Relaxed structures from a DFT study of these cases:
- MoCl5 adsorbed on a full inhibitor layer of (dimethylamino)trimethylsilane (bound by SiMe3(NMe2) → SiC4H12N* + CH3*; 0.9 per nm²) on bare amorphous Al2O3
- the reaction MoCl5 → MoCl4* + Cl* at a full inhibitor layer of (dimethylamino)trimethylsilane (bound by SiMe3(NMe2) → SiC4H12N* + CH3*; 0.9 per nm²) on bare amorphous Al2O3
- the reaction [C4H12NSi]* + MoCl5 → Cl* + [C4H12NSi]MoCl4* at a full inhibitor layer of (dimethylamino)trimethylsilane (bound by SiMe3(NMe2) → SiC4H12N* + CH3*; 0.9 per nm²) on bare amorphous Al2O3

They can include metastable forms and reference structures, such as a clean host or a free molecule. Learned potentials proposed many of the starting structures, and made any amorphous part.

A slab (Al36C5Cl5H21MoNO57Si, net moment 1 μB), relaxed in r2SCAN+rVV10 with the first 52 atoms held:
127
Lattice="10.3634 0 0 -0.0736 10.699 0 0 0 27.5" pbc="T T F"
H 0.559 4.656 6
H 9.607 0.713 6.199
H 5.632 10.403 6.731
O 0.467 5.129 6.829
O 9.748 10.666 6.761
H 9.216 6.821 7.071
O 5.081 10.394 7.52
H 5.85 3.325 7.611
H 1.074 0.032 7.696
O 8.667 6.339 7.703
O 9.895 2.857 7.856
O 7.309 9.059 7.923
O 7.394 1.112 8.008
O 5.21 2.731 8.013
O 2.407 3.369 8.13
Al 9.449 4.684 8.081
Al 1.776 5.05 8.104
O 2.843 6.349 8.106
Al 8.641 10.293 8.097
O 1.708 0.529 8.281
Al 1.059 2.227 8.485
Al 5.694 1.061 8.626
O 7.882 4.029 8.639
O 9.609 8.793 8.656
Al 8.473 2.212 8.85
Al 5.698 9.097 8.78
Al 8.071 7.672 8.858
O 3.776 9.044 9.201
Al 3.864 3.176 9.336
O 0.419 4.942 9.326
O 9.387 0.712 9.424
Al 3.141 7.388 9.432
O 4.031 1.361 9.509
O 6.329 7.542 9.528
Al 2.936 10.63 9.5
O 5.972 10.427 9.972
Al 6.879 4.149 10.114
O 0.801 2.328 10.245
O 5.134 4.168 10.174
Al 10.305 8.272 10.16
O 1.593 7.613 10.329
O 9.011 7.104 10.36
O 7.605 2.534 10.503
O 2.728 4.054 10.619
Al 0.226 0.58 10.739
O 4.096 6.629 10.674
Al 0.954 4.024 10.781
O 1.936 10.629 10.955
O 7.274 5.504 11.122
Al 5.875 6.843 11.183
O 9.971 9.604 11.252
Al 4.009 4.947 11.604
Al 5.853 10.139 11.681
Al 8.969 6.032 11.763
Al 8.117 1.866 12.023
O 10.123 4.597 11.999
Al 1.878 7.186 12.045
O 6.236 8.409 12.149
O 9.791 1.378 12.164
O 7.268 0.361 12.42
O 0.145 7.313 12.468
O 2.474 5.626 12.621
O 5.214 5.951 12.646
O 4.377 10.552 12.608
O 4.536 3.456 12.735
Al 2.469 10.393 12.677
O 2.608 8.518 12.939
Al 10.11 8.968 12.905
O 2.237 1.445 13.347
O 7.56 2.736 13.502
O 8.54 5.898 13.493
O 0.795 10.222 13.527
Al 0.384 1.271 13.704
O 8.547 8.966 13.738
Al 6.887 8.354 13.795
Al 3.424 2.597 13.858
Al 5.885 3.177 13.889
Al 9.865 4.58 13.889
Al 7.9 10.608 14.014
O 10.335 2.912 14.282
Al 4.863 0.013 14.386
Al 2.374 5.356 14.375
Al 5.086 6.05 14.353
O 4.929 1.777 14.568
O 6.372 9.912 14.597
Al 2.715 8.356 14.745
O 9.185 0.839 14.758
O 0.686 5.587 14.77
O 2.966 3.871 14.896
O 6.052 4.64 14.886
O 3.514 6.679 14.916
O 6.476 7.066 14.853
Al 7.626 5.622 14.978
Al 8.684 2.574 15.134
O 3.583 9.777 15.141
O 8.736 4.353 15.407
O 1.133 8.143 15.429
Al 0.187 6.822 15.891
O 8.815 6.853 16.348
H 6.997 1.154 16.655
C 7.535 2.103 16.715
H 6.816 2.886 16.966
H 8.12 9.673 16.993
H 5.559 6.964 17.143
H 6.317 5.374 17.3
H 8.235 2.011 17.557
H 6.522 9.294 17.63
Cl 1.277 5.977 17.74
C 6.298 6.39 17.701
Si 7.927 7.306 17.676
C 7.593 9.128 17.777
Cl 0.308 9.085 17.988
H 9.163 4.887 18.053
H 5.915 6.309 18.72
H 7.878 9.582 18.726
C 8.785 5.194 19.026
H 7.755 4.85 19.127
N 8.83 6.687 19.173
Mo 0.698 7.545 19.574
H 9.377 4.722 19.806
Cl 2.91 8.017 19.848
H 7.052 6.575 20.352
C 8.045 7.027 20.395
H 7.948 8.104 20.501
Cl 0.804 5.763 21.001
Cl 0.078 8.992 21.242
H 8.555 6.634 21.274
